Relaxed structures: R32 Ni3Se2(01-12) on Pmn21 Cu2ZnSiS4(010)

5 cells of Ni3Se2(01-12) on 3 of Cu2ZnSiS4(010), with [2-1-10] along [001]; the film is strained by +4.3% and +2.3% in the plane and −2.8% along its normal. The learned potential PET-MAD placed the film on the substrate, for up to three pairs of terminations. DFT then relaxed up to 6 Å on each side of the interface, with the rest of the substrate held and the rest of the film rigid, and the same atoms of each slab alone.

The interface (36 Cu, 60 Ni, 72 S, 40 Se, 18 Si and 18 Zn atoms), relaxed in r2SCAN+rVV10:
244
Lattice="6.0986 0 0 0 21.849 0 0 0 44.8" pbc="T T F"
S 0.712 1.728 7.156
S 0.714 5.562 7.154
S 0.712 9.011 7.156
S 0.714 12.845 7.154
S 0.712 16.294 7.156
S 0.714 20.128 7.154
Cu 2.787 1.819 7.845
Cu 2.786 5.462 7.848
Cu 2.787 9.102 7.845
Cu 2.786 12.744 7.848
Cu 2.787 16.384 7.845
Cu 2.786 20.027 7.848
Si 0.075 0.003 8.239
S 4.014 0 8.175
Si 0.075 7.286 8.239
S 4.014 7.283 8.175
Si 0.075 14.569 8.239
S 4.014 14.566 8.175
Zn 0.134 3.647 8.378
Zn 0.134 10.93 8.378
Zn 0.134 18.213 8.378
S 3.852 3.641 8.517
S 3.852 10.924 8.517
S 3.852 18.207 8.517
S 0.755 0.004 10.289
Zn 3.095 0.002 10.335
S 0.755 7.287 10.289
Zn 3.095 7.285 10.335
S 0.755 14.57 10.289
Zn 3.095 14.568 10.335
Si 3.098 3.643 10.517
Si 3.098 10.926 10.517
Si 3.098 18.209 10.517
S 0.959 3.643 10.559
S 0.959 10.926 10.559
S 0.959 18.209 10.559
Cu 6.093 1.79 11.474
S 3.828 1.901 11.536
S 3.828 5.387 11.535
Cu 6.092 5.499 11.472
Cu 6.093 9.073 11.474
S 3.828 9.184 11.536
S 3.828 12.67 11.535
Cu 6.092 12.782 11.472
Cu 6.093 16.356 11.474
S 3.828 16.468 11.536
S 3.828 19.953 11.535
Cu 6.092 20.065 11.472
S 0.771 1.729 13.634
S 0.771 5.554 13.634
S 0.771 9.012 13.634
S 0.771 12.837 13.634
S 0.771 16.295 13.634
S 0.771 20.12 13.634
Cu 3.031 1.84 13.678
Cu 3.031 5.443 13.678
Cu 3.031 9.123 13.678
Cu 3.031 12.726 13.678
Cu 3.031 16.406 13.678
Cu 3.031 20.009 13.678
S 4.003 0 14.617
S 4.003 7.283 14.617
S 4.003 14.566 14.617
Si 0.045 0 14.68
Si 0.045 7.283 14.68
Si 0.045 14.566 14.68
Zn 0.037 3.641 14.799
S 3.802 3.641 14.848
Zn 0.037 10.924 14.799
S 3.802 10.924 14.848
Zn 0.037 18.207 14.799
S 3.802 18.207 14.848
S 0.752 0 16.694
Zn 3.087 0 16.743
S 0.752 7.283 16.694
Zn 3.087 7.283 16.743
S 0.752 14.566 16.694
Zn 3.087 14.566 16.743
S 0.954 3.641 16.925
Si 3.094 3.641 16.862
S 0.954 10.924 16.925
Si 3.094 10.924 16.862
S 0.954 18.207 16.925
Si 3.094 18.207 16.862
Cu 6.08 1.802 17.864
S 3.82 1.912 17.908
S 3.82 5.37 17.908
Cu 6.08 5.481 17.864
Cu 6.08 9.085 17.864
S 3.82 9.195 17.908
S 3.82 12.653 17.908
Cu 6.08 12.764 17.864
Cu 6.08 16.368 17.864
S 3.82 16.478 17.908
S 3.82 19.936 17.908
Cu 6.08 20.047 17.864
S 0.796 1.746 19.997
S 0.812 5.568 19.979
S 0.82 9.004 19.974
S 0.8 12.838 19.998
S 0.776 16.261 20.022
S 0.783 20.131 20.008
Cu 3.057 1.877 20.077
Cu 3.073 5.471 20.079
Cu 3.083 9.122 20.088
Cu 3.065 12.697 20.087
Cu 3.039 16.368 20.07
Cu 3.042 20.012 20.068
Si 0.049 0.021 21.033
S 4.01 0.014 20.982
Si 0.088 7.289 21.032
S 4.004 14.545 21.047
Zn 0.068 3.668 21.132
S 4.045 7.29 21.064
Zn 0.079 10.912 21.106
Si 0.047 14.535 21.083
Zn 0.024 18.196 21.125
S 3.8 18.194 21.21
S 3.844 3.669 21.255
S 3.861 10.912 21.286
S 0.779 0.046 23.045
S 0.847 7.288 23.021
Zn 3.145 0.012 23.137
S 0.755 14.513 23.107
S 1.016 3.743 23.235
S 1.034 10.878 23.195
Zn 3.138 14.566 23.217
S 0.963 18.19 23.233
Si 3.183 3.652 23.3
Zn 3.227 7.281 23.256
Si 3.197 10.926 23.334
Si 3.13 18.214 23.25
Cu 6.026 1.894 24.035
Cu 5.975 20.04 23.975
Cu 6.033 9.085 24.15
Cu 6.011 16.436 24.175
S 3.795 1.9 24.35
Cu 6.082 5.502 24.275
Cu 0.007 12.649 24.318
S 3.767 19.946 24.314
S 3.81 12.664 24.425
S 3.77 16.517 24.374
S 3.832 5.339 24.46
S 3.826 9.208 24.483
Se 0.692 6.966 26.202
Se 0.708 2.536 26.28
Se 0.735 11.293 26.271
Se 0.779 15.598 26.256
Se 0.74 20.029 26.264
Ni 0.077 4.758 26.828
Ni 0.042 9.134 26.832
Ni 0.111 0.382 26.918
Ni 0.097 13.469 26.87
Ni 0.126 17.828 26.874
Ni 2.023 3.563 27.809
Ni 2.016 7.926 27.784
Ni 2.043 12.29 27.822
Ni 2.053 16.645 27.815
Ni 2.037 21.023 27.838
Ni 5.839 6.914 28.304
Ni 5.86 11.284 28.342
Ni 5.869 15.65 28.324
Ni 5.854 20.017 28.336
Ni 5.844 2.535 28.353
Se 3.601 6.83 28.949
Se 3.604 2.459 28.962
Se 3.622 11.188 28.969
Se 3.636 15.551 28.967
Se 3.627 19.919 28.966
Se 0.507 4.78 29.104
Se 0.515 9.129 29.107
Se 0.527 13.496 29.137
Se 0.532 17.864 29.125
Se 0.526 0.395 29.155
Ni 2.837 0.354 29.78
Ni 2.827 4.729 29.769
Ni 2.835 9.077 29.763
Ni 2.848 13.457 29.779
Ni 2.843 17.824 29.773
Ni 5.085 3.62 30.468
Ni 5.085 7.981 30.459
Ni 5.086 12.349 30.478
Ni 5.093 16.718 30.468
Ni 5.085 21.086 30.475
Ni 2.852 2.545 31.178
Ni 2.857 6.913 31.174
Ni 2.855 11.279 31.178
Ni 2.857 15.653 31.179
Ni 2.85 20.02 31.177
Se 0.566 2.498 31.846
Se 0.566 6.868 31.846
Se 0.566 11.238 31.846
Se 0.566 15.608 31.846
Se 0.566 19.977 31.846
Se 3.615 0.367 31.952
Se 3.615 4.737 31.952
Se 3.615 9.107 31.952
Se 3.615 13.477 31.952
Se 3.615 17.846 31.952
Ni 5.911 0.346 32.626
Ni 5.911 4.716 32.626
Ni 5.911 9.085 32.626
Ni 5.911 13.455 32.626
Ni 5.911 17.825 32.626
Ni 2.047 3.621 33.333
Ni 2.047 7.991 33.333
Ni 2.047 12.36 33.333
Ni 2.047 16.73 33.333
Ni 2.047 21.1 33.333
Ni 5.897 2.555 34.046
Ni 5.897 6.925 34.046
Ni 5.897 11.294 34.046
Ni 5.897 15.664 34.046
Ni 5.897 20.034 34.046
Se 3.601 2.481 34.67
Se 3.601 6.85 34.67
Se 3.601 11.22 34.67
Se 3.601 15.59 34.67
Se 3.601 19.96 34.67
Se 0.582 0.426 34.829
Se 0.582 4.796 34.829
Se 0.582 9.166 34.829
Se 0.582 13.536 34.829
Se 0.582 17.905 34.829
Ni 2.779 0.31 35.486
Ni 2.779 4.68 35.486
Ni 2.779 9.05 35.486
Ni 2.779 13.419 35.486
Ni 2.779 17.789 35.486
Ni 5.043 3.81 35.98
Ni 5.043 8.18 35.98
Ni 5.043 12.549 35.98
Ni 5.043 16.919 35.98
Ni 5.043 21.289 35.98
Ni 3.272 2.384 36.892
Ni 3.272 6.753 36.892
Ni 3.272 11.123 36.892
Ni 3.272 15.493 36.892
Ni 3.272 19.863 36.892
Se 3.656 0.208 37.652
Se 3.656 4.577 37.652
Se 3.656 8.947 37.652
Se 3.656 13.317 37.652
Se 3.656 17.687 37.652

The strained slab of R32 Ni3Se2(01-12) alone (60 Ni and 40 Se atoms), relaxed in r2SCAN+rVV10:
100
Lattice="6.0986 0 0 0 21.849 0 0 0 25.6" pbc="T T F"
Se 0.671 2.659 7.08
Se 0.671 7.029 7.08
Se 0.671 11.399 7.08
Se 0.671 15.769 7.08
Se 0.671 20.138 7.08
Ni 0.168 0.48 7.807
Ni 0.168 4.85 7.807
Ni 0.168 9.22 7.807
Ni 0.169 13.59 7.807
Ni 0.169 17.96 7.807
Ni 2.024 3.529 8.707
Ni 2.024 7.899 8.707
Ni 2.024 12.269 8.708
Ni 2.024 16.639 8.708
Ni 2.024 21.009 8.708
Ni 5.874 2.589 9.22
Ni 5.874 6.959 9.22
Ni 5.874 11.329 9.22
Ni 5.874 15.698 9.22
Ni 5.874 20.068 9.22
Se 3.635 2.466 9.858
Se 3.635 6.836 9.858
Se 3.635 11.205 9.858
Se 3.635 15.575 9.858
Se 3.635 19.945 9.858
Se 0.538 0.426 10.04
Se 0.538 4.796 10.04
Se 0.538 9.165 10.04
Se 0.538 13.535 10.04
Se 0.538 17.905 10.04
Ni 2.843 0.351 10.666
Ni 2.843 4.721 10.666
Ni 2.843 9.09 10.666
Ni 2.843 13.46 10.666
Ni 2.843 17.83 10.666
Ni 5.095 3.634 11.367
Ni 5.095 8.003 11.367
Ni 5.095 12.373 11.367
Ni 5.095 16.743 11.367
Ni 5.095 21.113 11.367
Ni 2.86 2.552 12.073
Ni 2.86 6.922 12.073
Ni 2.86 11.292 12.073
Ni 2.86 15.661 12.073
Ni 2.86 20.031 12.073
Se 0.569 2.514 12.744
Se 0.569 6.884 12.744
Se 0.569 11.254 12.744
Se 0.569 15.624 12.744
Se 0.569 19.994 12.744
Se 3.619 0.384 12.85
Se 3.619 4.753 12.85
Se 3.619 9.123 12.85
Se 3.619 13.493 12.85
Se 3.619 17.863 12.85
Ni 5.914 0.362 13.523
Ni 5.914 4.732 13.523
Ni 5.914 9.102 13.523
Ni 5.914 13.472 13.523
Ni 5.914 17.841 13.523
Ni 2.05 3.637 14.231
Ni 2.05 8.007 14.231
Ni 2.05 12.377 14.231
Ni 2.05 16.747 14.231
Ni 2.05 21.116 14.231
Ni 5.9 2.571 14.943
Ni 5.9 6.941 14.943
Ni 5.9 11.311 14.943
Ni 5.9 15.681 14.943
Ni 5.9 20.05 14.943
Se 3.604 2.497 15.567
Se 3.604 6.866 15.567
Se 3.604 11.236 15.567
Se 3.604 15.606 15.567
Se 3.604 19.976 15.567
Se 0.585 0.442 15.727
Se 0.585 4.812 15.727
Se 0.585 9.182 15.727
Se 0.585 13.552 15.727
Se 0.585 17.922 15.727
Ni 2.782 0.326 16.383
Ni 2.782 4.696 16.383
Ni 2.782 9.066 16.383
Ni 2.782 13.436 16.383
Ni 2.782 17.805 16.383
Ni 5.047 3.826 16.877
Ni 5.047 8.196 16.877
Ni 5.047 12.566 16.877
Ni 5.047 16.936 16.877
Ni 5.047 21.305 16.877
Ni 3.275 2.4 17.789
Ni 3.275 6.77 17.789
Ni 3.275 11.139 17.789
Ni 3.275 15.509 17.789
Ni 3.275 19.879 17.789
Se 3.659 0.224 18.549
Se 3.659 4.594 18.549
Se 3.659 8.963 18.549
Se 3.659 13.333 18.549
Se 3.659 17.703 18.549
